Relaxed surfaces of MnAu3Sn4 (P-3m1)

Miller indices refer to the conventional cell with roughly a = 4.3 Å, c = 11.0 Å. A slab's termination, or an adsorbate's site, needn't be the most stable one. Unless it was free, the lattice is the bulk crystal's, which may come from another functional.

A (10-13) slab (18 Au, 6 Mn and 24 Sn atoms, net moment 20.2 μB), relaxed in RPBE with the first 18 atoms held:
48
Lattice="8.831 0 0 2.2077 16.0544 0 0 0 22.3054" pbc="T T F"
Mn 4.415 13.322 9.815
Mn 8.831 13.322 9.815
Sn 4.415 6.763 10.404
Sn 8.831 6.763 10.404
Au 2.208 8.702 10.562
Au 6.623 8.702 10.562
Sn 4.415 10.589 10.668
Sn 8.831 10.589 10.668
Au 4.415 3.929 11.153
Au 8.831 3.929 11.153
Sn 2.208 13.322 11.637
Sn 6.623 13.322 11.637
Au 4.415 15.21 11.744
Au 8.831 15.21 11.744
Sn 4.415 1.094 11.902
Sn 8.831 1.094 11.902
Mn 2.208 10.59 12.49
Mn 6.623 10.59 12.49
Sn 2.219 9.376 7.721
Sn 6.604 9.362 7.725
Au 4.443 11.186 7.884
Au 8.795 11.158 7.905
Sn 2.196 12.961 7.935
Sn 6.628 13.14 8.133
Au 6.621 6.543 8.545
Au 2.21 6.517 8.577
Sn 2.411 0.04 8.837
Sn 6.421 0.028 8.837
Au 8.823 1.753 9.024
Au 4.423 1.911 9.071
Sn 2.169 3.791 9.228
Sn 6.661 3.82 9.227
Mn 2.211 15.119 9.621
Mn 8.828 8.793 12.685
Sn 2.17 4.037 13.078
Sn 6.662 4.066 13.077
Au 4.408 5.946 13.234
Au 8.839 6.104 13.281
Sn 2.41 7.829 13.468
Sn 6.42 7.817 13.468
Au 6.621 1.34 13.728
Au 2.21 1.314 13.76
Sn 4.411 10.771 14.172
Sn 8.843 10.951 14.37
Au 6.595 12.725 14.421
Au 2.244 12.753 14.401
Sn 4.435 14.549 14.581
Sn 8.82 14.535 14.584

A (10-13) slab with H added as an adsorbate (18 Au, 1 H, 6 Mn and 24 Sn atoms, net moment 20.3 μB), relaxed in RPBE with the first 29 atoms held:
49
Lattice="8.831 0 0 2.2077 16.0544 0 0 0 22.3054" pbc="T T F"
Sn 2.219 9.376 6.471
Sn 6.604 9.362 6.475
Au 4.443 11.186 6.634
Au 8.795 11.158 6.655
Sn 2.196 12.961 6.685
Sn 6.628 13.14 6.883
Au 2.21 6.517 7.327
Au 6.621 6.543 7.295
Sn 2.411 0.04 7.587
Sn 6.421 0.028 7.587
Au 8.823 1.753 7.774
Au 4.423 1.911 7.821
Sn 2.169 3.791 7.978
Sn 6.661 3.82 7.977
Mn 2.211 15.119 8.371
Mn 4.415 13.322 8.565
Mn 8.831 13.322 8.565
Sn 4.415 6.763 9.154
Sn 8.831 6.763 9.154
Au 2.208 8.702 9.312
Au 6.623 8.702 9.312
Sn 4.415 10.589 9.418
Sn 8.831 10.589 9.418
Au 4.415 3.929 9.903
Au 8.831 3.929 9.903
Sn 2.208 13.322 10.387
Sn 6.623 13.322 10.387
Au 4.415 15.21 10.494
Au 8.831 15.21 10.494
Sn 4.401 1.079 10.682
Sn 8.857 1.123 10.661
Mn 8.839 8.772 11.449
Mn 2.151 10.561 11.428
Mn 6.697 10.533 11.458
Sn 2.174 4.022 11.83
Sn 6.668 4.061 11.823
Au 4.411 5.927 11.991
Au 8.856 6.078 12.039
Sn 2.412 7.801 12.232
Sn 6.447 7.764 12.219
Au 6.639 1.335 12.481
Au 2.214 1.303 12.559
Sn 4.415 10.847 12.969
Au 2.236 12.781 13.182
Au 6.627 12.752 13.198
Sn 8.859 10.932 13.296
Sn 8.837 14.535 13.35
Sn 4.443 14.55 13.34
H 8.854 10.36 14.951

A (10-13) slab with H added as an adsorbate (18 Au, 1 H, 6 Mn and 24 Sn atoms, net moment 20.2 μB), relaxed in RPBE with the first 29 atoms held:
49
Lattice="8.831 0 0 2.2077 16.0544 0 0 0 22.3054" pbc="T T F"
Sn 2.219 9.376 6.471
Sn 6.604 9.362 6.475
Au 4.443 11.186 6.634
Au 8.795 11.158 6.655
Sn 2.196 12.961 6.685
Sn 6.628 13.14 6.883
Au 2.21 6.517 7.327
Au 6.621 6.543 7.295
Sn 2.411 0.04 7.587
Sn 6.421 0.028 7.587
Au 8.823 1.753 7.774
Au 4.423 1.911 7.821
Sn 2.169 3.791 7.978
Sn 6.661 3.82 7.977
Mn 2.211 15.119 8.371
Mn 4.415 13.322 8.565
Mn 8.831 13.322 8.565
Sn 4.415 6.763 9.154
Sn 8.831 6.763 9.154
Au 2.208 8.702 9.312
Au 6.623 8.702 9.312
Sn 4.415 10.589 9.418
Sn 8.831 10.589 9.418
Au 4.415 3.929 9.903
Au 8.831 3.929 9.903
Sn 2.208 13.322 10.387
Sn 6.623 13.322 10.387
Au 4.415 15.21 10.494
Au 8.831 15.21 10.494
Sn 8.945 1.105 10.634
Sn 4.365 1.07 10.652
Mn 8.833 8.754 11.447
Mn 2.144 10.542 11.387
Mn 6.698 10.522 11.409
Sn 2.177 3.929 11.774
Sn 6.672 4.068 11.812
Au 4.416 5.912 11.992
Au 8.851 6.063 12.04
Sn 2.405 7.776 12.224
Sn 6.435 7.778 12.255
Au 6.671 1.342 12.389
Au 2.22 1.109 12.731
Sn 4.411 10.685 12.929
Au 2.199 12.693 13.18
Au 6.627 12.671 13.194
Sn 8.844 10.855 13.287
Sn 4.425 14.402 13.28
Sn 8.82 14.5 13.317
H 2.438 1.685 14.227

A (10-13) slab with H added as an adsorbate (18 Au, 1 H, 6 Mn and 24 Sn atoms, net moment 20.2 μB), relaxed in RPBE with the first 29 atoms held:
49
Lattice="8.831 0 0 2.2077 16.0544 0 0 0 22.3054" pbc="T T F"
Sn 2.219 9.376 6.471
Sn 6.604 9.362 6.475
Au 4.443 11.186 6.634
Au 8.795 11.158 6.655
Sn 2.196 12.961 6.685
Sn 6.628 13.14 6.883
Au 2.21 6.517 7.327
Au 6.621 6.543 7.295
Sn 2.411 0.04 7.587
Sn 6.421 0.028 7.587
Au 8.823 1.753 7.774
Au 4.423 1.911 7.821
Sn 2.169 3.791 7.978
Sn 6.661 3.82 7.977
Mn 2.211 15.119 8.371
Mn 4.415 13.322 8.565
Mn 8.831 13.322 8.565
Sn 4.415 6.763 9.154
Sn 8.831 6.763 9.154
Au 2.208 8.702 9.312
Au 6.623 8.702 9.312
Sn 4.415 10.589 9.418
Sn 8.831 10.589 9.418
Au 4.415 3.929 9.903
Au 8.831 3.929 9.903
Sn 2.208 13.322 10.387
Sn 6.623 13.322 10.387
Au 4.415 15.21 10.494
Au 8.831 15.21 10.494
Sn 4.49 1.084 10.694
Sn 8.755 1.125 10.677
Mn 8.838 8.759 11.429
Mn 6.684 10.523 11.431
Mn 2.163 10.56 11.396
Sn 2.172 4.036 11.829
Sn 6.662 4.024 11.79
Au 4.414 5.928 12
Au 8.849 6.064 12.044
Sn 2.399 7.79 12.233
Sn 6.455 7.756 12.219
Au 2.201 1.315 12.468
Au 6.638 1.394 12.69
Sn 4.415 10.779 12.984
Sn 8.857 10.857 13.232
Au 6.584 12.72 13.203
Au 2.278 12.754 13.192
Sn 8.83 14.479 13.257
Sn 4.447 14.566 13.337
H 6.558 0.368 14.105

A (10-13) slab with CO added as an adsorbate (18 Au, 1 C, 6 Mn, 1 O and 24 Sn atoms, net moment 18.3 μB), relaxed in RPBE with the first 29 atoms held:
50
Lattice="8.831 0 0 2.2077 16.0544 0 0 0 22.3054" pbc="T T F"
Sn 2.219 9.376 6.471
Sn 6.604 9.362 6.475
Au 4.443 11.186 6.634
Au 8.795 11.158 6.655
Sn 2.196 12.961 6.685
Sn 6.628 13.14 6.883
Au 2.21 6.517 7.327
Au 6.621 6.543 7.295
Sn 2.411 0.04 7.587
Sn 6.421 0.028 7.587
Au 8.823 1.753 7.774
Au 4.423 1.911 7.821
Sn 2.169 3.791 7.978
Sn 6.661 3.82 7.977
Mn 2.211 15.119 8.371
Mn 4.415 13.322 8.565
Mn 8.831 13.322 8.565
Sn 4.415 6.763 9.154
Sn 8.831 6.763 9.154
Au 2.208 8.702 9.312
Au 6.623 8.702 9.312
Sn 4.415 10.589 9.418
Sn 8.831 10.589 9.418
Au 4.415 3.929 9.903
Au 8.831 3.929 9.903
Sn 2.208 13.322 10.387
Sn 6.623 13.322 10.387
Au 4.415 15.21 10.494
Au 8.831 15.21 10.494
Sn 8.866 1.112 10.644
Sn 4.39 1.069 10.677
Mn 2.113 10.601 11.396
Mn 6.753 10.567 11.436
Sn 2.224 4.073 11.812
Sn 6.632 4.125 11.815
Au 8.872 6.114 11.912
Au 4.424 5.993 12.052
Sn 2.398 7.845 12.121
Sn 6.488 7.81 12.105
Mn 8.854 8.941 12.177
Au 6.634 1.421 12.435
Au 2.222 1.392 12.552
Sn 4.423 11.008 12.835
Sn 8.865 11.336 13.19
Au 2.294 12.995 13.207
Au 6.571 12.957 13.224
Sn 4.445 14.751 13.425
Sn 8.831 14.762 13.425
C 8.864 8.586 13.952
O 8.869 8.338 15.102

A (10-13) slab (18 Au, 6 Mn and 24 Sn atoms, net moment 20.3 μB), relaxed in RPBE with the first 29 atoms held:
48
Lattice="8.831 0 0 2.2077 16.0544 0 0 0 22.3054" pbc="T T F"
Sn 2.219 9.376 6.471
Sn 6.604 9.362 6.475
Au 4.443 11.186 6.634
Au 8.795 11.158 6.655
Sn 2.196 12.961 6.685
Sn 6.628 13.14 6.883
Au 2.21 6.517 7.327
Au 6.621 6.543 7.295
Sn 2.411 0.04 7.587
Sn 6.421 0.028 7.587
Au 8.823 1.753 7.774
Au 4.423 1.911 7.821
Sn 2.169 3.791 7.978
Sn 6.661 3.82 7.977
Mn 2.211 15.119 8.371
Mn 4.415 13.322 8.565
Mn 8.831 13.322 8.565
Sn 4.415 6.763 9.154
Sn 8.831 6.763 9.154
Au 2.208 8.702 9.312
Au 6.623 8.702 9.312
Sn 4.415 10.589 9.418
Sn 8.831 10.589 9.418
Au 4.415 3.929 9.903
Au 8.831 3.929 9.903
Sn 2.208 13.322 10.387
Sn 6.623 13.322 10.387
Au 4.415 15.21 10.494
Au 8.831 15.21 10.494
Sn 4.407 1.076 10.68
Sn 8.855 1.126 10.662
Mn 6.691 10.524 11.429
Mn 2.155 10.566 11.39
Mn 8.843 8.781 11.463
Sn 2.174 4.02 11.837
Sn 6.669 4.064 11.824
Au 4.412 5.925 11.994
Au 8.862 6.08 12.037
Sn 2.419 7.808 12.236
Sn 6.448 7.764 12.218
Au 6.637 1.336 12.488
Au 2.214 1.303 12.557
Sn 4.412 10.79 12.939
Au 6.61 12.733 13.192
Au 2.241 12.766 13.178
Sn 8.855 10.924 13.258
Sn 4.441 14.548 13.333
Sn 8.827 14.54 13.334
